Relaxed structures: amorphous B60C35H5 at 2.197 g/cm³

A learned potential made each cell by melting and quenching, and DFT then relaxed it at 0 K.

A cell of the glass, at a fixed density (B63C37H5), relaxed in r2SCAN+rVV10:
105
Lattice="9.4891 0 0 0 9.4891 0 0 0 9.4891" pbc="T T T"
B 2.087 2.377 0.032
B 0.546 1.259 0.405
B 3.197 5.829 0.358
B 8.954 6.974 0.478
B 7.522 1.244 0.565
B 4.758 2.629 0.61
C 0.552 4.551 0.559
C 8.835 5.427 0.558
B 5.749 5.899 0.645
B 1.164 8.935 0.665
B 0.249 2.949 0.793
B 3.643 8.436 0.777
C 7.675 7.855 0.883
C 2.67 0.127 1.04
C 6.25 7.374 1.042
C 3.3 2.686 1.106
B 1.847 5.076 1.078
B 5.89 1.568 1.343
C 4.412 5.518 1.348
H 8.175 5.134 1.391
B 8.17 9.204 1.467
C 0.175 0.146 1.649
B 3.353 4.25 1.557
B 3.549 6.937 1.736
B 5.108 8.186 1.735
B 3.09 1.317 1.901
B 7.105 0.875 2.276
H 1.199 6.855 2.4
B 5.261 0.38 2.493
B 0.121 2.92 2.54
B 2.161 4.653 2.814
B 3.748 5.65 2.866
B 2.228 6.611 3
B 0.041 0.507 3.171
B 8.193 2.354 3.353
B 2.71 0.993 3.511
C 1.229 3.515 3.526
C 8.034 0.78 3.605
B 5.372 8.748 3.642
B 4.123 0.343 4.139
C 1.245 0.63 4.175
C 4.49 5.853 4.248
H 9.065 6.528 4.21
C 7.376 3.336 4.267
H 0.624 4.053 4.279
B 1.854 2.239 4.416
B 5.899 3.866 4.369
B 7.48 4.877 4.432
C 5.929 5.527 4.425
B 2.225 8.917 4.392
C 2.293 7.36 4.516
B 3.629 2.085 4.649
C 7.251 0.275 4.749
C 4.486 3.386 4.693
B 6.909 6.654 4.791
B 6.52 8.359 4.79
C 8.405 6.036 4.937
B 3.641 4.684 4.963
B 3.756 6.989 4.996
B 4.933 8.827 5.516
H 9.124 2.051 5.716
B 1.735 6.447 5.716
B 1.271 0.881 5.838
C 6.908 1.173 5.83
B 7.156 2.733 5.752
B 4.038 0.814 5.885
C 2.42 5.002 5.882
B 4.462 2.626 6.144
B 2.422 2.193 6.199
C 4.405 7.489 6.293
B 5.928 7.56 6.26
B 8.986 5.892 6.367
C 9.389 1.326 6.502
C 2.632 0.555 6.587
B 5.54 1.104 6.6
B 8.149 0.466 6.676
B 1.6 3.883 6.684
C 0.722 6.809 6.909
B 7.228 3.807 7.081
B 3.201 4.782 7.346
C 0.204 3.778 7.44
C 8.485 4.744 7.354
B 6.974 8.008 7.386
C 4.093 3.394 7.533
B 3.836 7.318 7.741
C 8.18 8.739 7.719
B 9.197 2.285 7.822
B 0.045 7.91 7.842
B 2.583 3.069 7.852
B 2.82 0.135 8.071
B 5.632 1.504 8.203
B 1.579 6.715 8.23
C 6.219 3.982 8.289
C 3.078 6.063 8.291
C 5.139 2.987 8.598
B 1.17 3.754 8.728
B 7.949 5.232 8.749
C 3.91 8.585 8.663
C 6.457 5.151 8.999
B 7.256 8.882 9.101
C 1.996 0.714 9.271
C 8.728 2.008 9.321
C 0.732 7.656 9.265
C 6.181 0.67 9.363
B 5.295 8.823 9.39

A cell of the glass, at a fixed density (B63C37H5), relaxed in r2SCAN+rVV10:
105
Lattice="9.4891 0 0 0 9.4891 0 0 0 9.4891" pbc="T T T"
B 2.575 6.03 0.129
B 2.638 7.866 0.138
B 4.303 8.476 0.124
C 3.812 5.075 0.162
B 0.917 5.471 0.516
C 3.521 3.682 0.665
B 2.1 2.547 0.771
B 0.001 7.083 0.756
C 8.419 0.82 0.86
B 0.7 3.732 0.869
B 5.568 0.171 0.961
B 0.479 0.388 1.008
B 6.255 7.854 0.957
C 1.048 8.333 1.022
H 4.346 3.227 1.2
B 8.072 2.19 1.551
B 2.192 4.588 1.565
B 7.289 9.273 1.59
C 1.608 1.285 1.719
B 7.922 7.638 1.764
C 9.187 3.126 1.97
C 6.59 2.344 2.103
B 1.763 9.282 2.159
C 6.015 0.967 2.273
B 6.958 4.869 2.262
C 6.07 3.613 2.487
B 6.619 6.503 2.495
B 8.468 4.332 2.623
B 0.895 2.346 2.709
B 2.743 5.427 3.012
C 8.089 7.109 3.242
C 4.988 4.015 3.349
C 4.288 5.366 3.346
C 9.31 6.301 3.531
B 5.002 6.751 3.494
C 1.768 8.472 3.497
B 1.268 6.945 3.635
B 8.142 8.689 3.667
C 9.221 4.947 3.787
B 5.913 0.825 3.899
B 0.306 9.138 4.096
C 1.234 2.69 4.205
B 6.876 6.797 4.19
B 3.194 8.847 4.373
C 4.442 7.876 4.48
C 6.928 9.352 4.534
B 4.636 3.276 4.641
B 0.728 4.162 4.645
B 3.678 5.541 4.85
C 4.97 1.729 4.925
B 0.376 1.264 4.951
B 2.034 6.215 4.956
B 3.501 0.979 5.084
H 8.8 1.754 5.11
B 1.686 8.038 5.086
B 2.029 1.867 5.209
B 5.763 8.337 5.365
B 3.433 7.192 5.62
C 3.95 4.267 5.738
C 6.678 6.768 5.675
C 1.366 5.024 5.804
B 0.349 9.15 5.891
B 7.452 0.376 5.955
B 5.912 2.613 6.114
C 5.398 4.137 6.156
B 7.943 7.344 6.388
B 4.572 1.073 6.491
B 2.515 4.189 6.5
B 1.062 1.128 6.638
C 6.214 5.444 6.626
C 8.431 8.833 6.635
C 7.181 1.834 6.652
B 2.824 1.044 6.756
B 1.825 9.038 6.811
C 5.454 9.143 6.782
B 0.582 5.742 7.036
C 3.799 6.958 7.139
B 6.238 0.808 7.443
B 7.633 5.149 7.367
C 8.64 6.37 7.353
B 8.369 2.489 7.46
B 5.123 6.204 7.649
B 4.828 8.056 7.834
C 0.279 1.745 7.924
C 2.15 3.815 7.922
C 3.717 1.548 7.956
B 2.484 6.844 8.012
C 8.32 3.94 8.107
C 1.786 8.221 8.089
C 8.473 8.836 8.209
B 1.648 5.32 8.339
B 8.743 7.28 8.639
B 0.291 4.311 8.728
B 4.57 0.466 8.794
B 9.118 0.664 8.814
B 1.205 2.762 8.765
B 3.03 2.792 8.757
C 6.112 1.006 9.019
H 7.678 3.672 8.982
B 0.546 8.486 8.974
H 6.195 2.074 9.231
C 5.069 5.532 9.241
B 5.536 7.118 9.154
B 7.422 0.145 9.281
H 5.9 4.832 9.37

A cell of the glass, at a fixed density (B62C36H6), relaxed in r2SCAN+rVV10:
104
Lattice="9.4277 0 0 0 9.4277 0 0 0 9.4277" pbc="T T T"
B 6.239 3.967 0.1
B 3.596 1.202 0.195
C 9.344 5.375 0.237
B 3.529 2.98 0.282
B 7.865 5.806 0.299
B 6.462 0.914 0.429
C 7.674 9.319 0.428
B 1.114 0.766 0.562
B 3.899 5.744 0.624
B 4.681 4.278 0.847
H 0.504 6.129 0.776
B 4.825 0.25 0.912
B 7.033 2.502 0.896
B 0.45 3.989 0.906
B 8.786 2.521 1.167
C 2.08 7.468 1.197
H 4.829 8.525 1.216
C 2.731 6.266 1.493
C 7.555 6.771 1.498
B 7.727 8.361 1.642
B 6.11 3.72 1.837
C 1.074 0.432 2.119
B 4.171 1.352 2.051
B 5.905 1.836 2.098
B 4.348 3.083 2.058
B 1.627 4.2 2.202
B 1.594 8.389 2.352
B 9.187 1.21 2.531
B 0.105 3.252 2.592
C 2.372 5.486 2.708
B 7.288 4.647 2.825
C 7.488 6.204 2.763
B 2.077 1.382 2.87
B 3.219 3.996 3.041
C 1.705 2.895 3.169
C 7.715 8.701 3.224
H 6.598 8.629 3.346
C 3.434 0.817 3.435
C 8.143 0.753 3.616
B 6.58 1.221 3.554
C 8.443 3.906 3.572
C 2.364 7.928 3.615
B 8.068 7.247 3.829
C 3.408 8.801 3.883
H 4.24 6.411 4.005
H 3.618 4.339 4.14
B 2.303 6.418 4.06
B 4.198 1.651 4.592
B 1.797 2.805 4.736
B 9.369 4.338 4.848
C 4.442 8.331 4.814
B 8.054 3.18 4.892
C 4.668 6.971 4.853
C 5.77 1.217 4.952
B 8.547 1.507 5.043
C 8.833 6.933 5.158
H 1.471 8.912 5.293
C 3.249 2.548 5.402
C 0.34 2.88 5.474
C 0.337 5.675 5.541
B 6.925 2.086 5.72
C 1.914 6.002 5.682
B 5.179 9.412 5.733
B 5.505 6.137 5.828
B 3.783 3.978 5.866
C 5.286 4.565 6.101
B 6.727 3.748 6.176
B 9.127 8.181 6.181
C 1.208 8.577 6.308
B 7.954 6.433 6.354
B 2.055 7.317 6.544
C 2.639 4.861 6.628
B 0.521 1.992 6.727
C 6.562 6.885 6.748
B 8.255 1.192 6.799
B 3.252 2.028 6.855
C 9.008 5.485 6.946
B 6.642 8.388 7.082
C 8.089 8.998 7.136
C 1.954 1.533 7.423
B 7.205 2.58 7.381
C 5.228 9.111 7.358
B 1.38 0.131 7.461
B 7.833 4.305 7.478
B 4.654 4.814 7.595
B 4.232 8.081 7.775
B 8.794 2.613 7.923
C 1.851 4.675 8.009
B 3.001 5.693 8.009
B 6.013 6.13 7.999
C 2.918 7.383 7.959
B 4.324 2.185 8.196
B 0.422 5.255 8.178
B 5.143 0.732 8.636
B 6.132 2.334 8.626
B 4.386 6.395 8.607
C 4.815 3.613 8.691
C 6.978 5.07 8.667
B 8.676 9.073 8.652
C 0.83 9.075 8.862
B 2.092 1.863 8.999
B 1.936 7.98 9.181
B 0.463 2.536 9.281
B 1.904 3.63 9.27

A cell of the glass, at a fixed density (B63C36H5), relaxed in r2SCAN+rVV10:
104
Lattice="9.4554 0 0 0 9.4554 0 0 0 9.4554" pbc="T T T"
B 4.937 2.91 0.086
C 0.628 6.82 0.106
C 7.672 2.426 0.222
B 0.313 5.299 0.367
B 2.684 4.308 0.594
B 2.703 1.985 0.655
C 6.231 2.523 0.896
B 0.675 0.074 0.989
C 3.747 3.169 1.087
B 2.245 8.76 1.137
C 1.246 4.461 1.314
B 0.779 7.819 1.313
C 5.262 9.077 1.273
C 6.273 6.397 1.444
B 8.751 2.529 1.46
B 5.962 1.028 1.591
B 2.039 0.965 1.845
B 5.859 3.76 1.883
C 0.463 3.426 1.959
B 6.13 7.877 2.024
H 1.661 5.144 2.095
C 9.198 8.803 2.174
C 6.342 5.253 2.257
H 2.551 6.7 2.306
C 2.134 7.704 2.398
B 0.276 0.903 2.512
B 7.67 8.96 2.46
C 4.369 3.416 2.564
B 4.671 9.345 2.818
C 7.076 0.939 2.867
B 8.305 1.858 2.912
H 3.912 4.323 2.985
B 0.625 7.837 3.09
B 3.051 0.495 3.401
C 5.653 1.174 3.359
B 0.089 3.268 3.444
B 1.516 1.717 3.478
B 6.946 7.905 3.578
B 4.981 2.538 3.723
C 5.462 8.181 3.738
C 6.633 5.368 3.796
B 2.675 8.284 3.866
B 9.374 1.679 4.116
C 0.133 7.005 4.223
B 6.458 0.135 4.319
B 7.989 6.819 4.326
B 4.702 7.021 4.466
C 2.585 1.622 4.609
B 7.922 5.075 4.593
B 0.956 5.79 4.739
B 0.106 4.294 4.784
C 5.502 5.708 4.826
C 3.254 7.226 4.911
B 2.598 0.246 5.165
C 4.88 3.013 5.271
B 4.558 4.598 5.444
C 2.334 6.113 5.495
C 8.953 1.206 5.615
B 3.236 2.663 5.575
B 7.397 0.615 5.698
B 9.152 7.535 5.705
C 3.086 4.899 5.96
B 8.334 4.324 6.107
B 7.799 6.243 6.087
B 6.1 6.334 6.219
B 3.974 7.834 6.337
B 8.662 9.042 6.256
B 0.454 3.57 6.41
B 2.168 3.81 6.524
B 4.554 2.032 6.635
B 5.767 3.277 6.623
C 3.073 9.139 6.622
B 7.836 1.892 6.803
C 0.1 1.996 6.795
B 1.37 6.679 6.779
B 4.55 0.36 7.015
C 7.288 3.389 6.959
B 9.169 6.621 7.17
C 5.134 7.161 7.16
B 7.384 0.128 7.378
B 3.059 2.703 7.452
B 0.028 4.882 7.479
B 2.471 7.973 7.645
B 3.427 4.426 7.67
B 5.802 8.851 7.706
B 4.661 3.184 7.929
B 0.822 1.389 8.098
B 2.89 0.247 8.191
B 8.774 8.818 8.268
C 2.355 1.719 8.512
B 7.794 3.566 8.539
C 8.905 7.326 8.618
C 5.453 7.428 8.555
B 8.14 1.224 8.762
B 2.065 6.671 8.787
C 8.646 4.823 8.863
C 3.037 5.384 8.93
B 7.837 6.228 8.868
H 5.836 5.39 9.012
C 0.054 0.465 9.058
H 4.015 5.784 9.232
C 2.983 8.422 9.16
C 6.292 6.346 9.321
B 4.618 8.493 9.405

A cell of the glass, at a fixed density (B63C37H5), relaxed in r2SCAN+rVV10:
105
Lattice="9.4891 0 0 0 9.4891 0 0 0 9.4891" pbc="T T T"
B 4.089 3.278 0.13
B 8.703 9.22 0.233
B 2.727 0.614 0.311
C 2.205 5.019 0.376
B 5.024 7.042 0.445
C 0.445 8.182 0.408
C 2.628 3.714 0.597
C 9.022 1.195 0.666
C 6.063 1.503 0.841
B 6.788 2.954 0.791
B 6.373 8.187 0.782
B 9.017 4.808 0.908
C 5.125 2.693 1.127
C 6.403 6.553 1.131
B 1.563 9.181 1.162
B 0.988 1.401 1.337
C 1.031 5.472 1.333
C 3.353 9.269 1.421
B 7.763 1.625 1.533
B 0.206 7.022 1.461
B 4.611 8.276 1.515
C 1.782 2.908 1.594
B 0.687 3.964 1.985
C 7.629 3.06 2.238
B 5.091 6.511 2.215
C 6.092 8.827 2.217
B 6.342 0.82 2.275
C 8.661 4.095 2.275
B 7.077 7.458 2.279
H 2.443 2.68 2.449
C 1.003 0.313 2.582
C 8.633 7.675 2.633
B 4.954 2.873 2.697
B 2.474 8.978 2.669
B 4.162 5.398 3.067
B 1.422 5.631 3.084
B 5.398 7.912 3.198
B 7.492 1.535 3.315
B 2.146 7.459 3.32
B 9.131 9.149 3.323
C 5.834 1.764 3.549
B 6.726 3.166 3.535
C 4.237 3.934 3.527
C 2.834 6.094 3.594
B 8.531 4.775 3.718
B 0.172 7.156 3.687
H 1.043 2.569 3.92
B 1.702 0.529 3.991
C 0.265 5.609 4.16
C 8.36 0.699 4.408
C 7.286 4.254 4.42
B 2.74 8.722 4.488
B 4.61 8.933 4.627
B 4.999 1.116 4.72
C 1.352 1.844 4.697
B 1.165 7.998 4.746
B 5.281 7.366 4.835
B 3.815 3.69 4.984
B 2.458 6.964 5.004
B 3.955 6.181 5.086
B 9.373 1.642 5.286
B 0.699 6.36 5.452
B 2.429 2.518 5.587
B 6.827 4.702 5.718
B 7.538 0.275 5.755
B 4.097 2.17 5.824
B 6.66 7.231 5.835
B 3.887 7.824 5.753
C 3.866 4.956 6.038
H 6.147 3.625 6.206
C 7.58 8.357 6.405
B 4.939 3.798 6.463
C 9.035 2.435 6.61
C 6.942 5.885 6.606
C 6.775 1.228 6.829
B 8.272 6.899 6.815
C 1.916 3.284 6.905
C 0.097 6.073 6.944
B 2.582 4.733 7.027
C 0.511 3.347 7.079
B 2.939 2.054 7.216
B 1.615 6.166 7.167
C 3.944 7.955 7.341
B 7.706 2.345 7.403
B 4.752 2.341 7.516
B 9.387 4.671 7.64
C 5.513 0.957 7.665
B 4.132 5.076 7.681
B 4.24 9.448 7.695
H 1.988 0.325 7.843
B 7.393 8.049 7.885
B 7.104 6.309 8.014
B 2.583 7.35 7.996
C 2.934 0.801 8.216
C 4.882 3.758 8.226
B 4.245 6.753 8.411
B 2.779 5.708 8.571
C 7.54 3.319 8.716
B 1.465 7.913 8.913
B 6.269 0.683 9.032
B 6.231 4.133 8.98
C 8.594 4.378 8.957
H 8.918 1.762 9.22
C 7.231 8.93 9.151
B 6.761 5.614 9.486
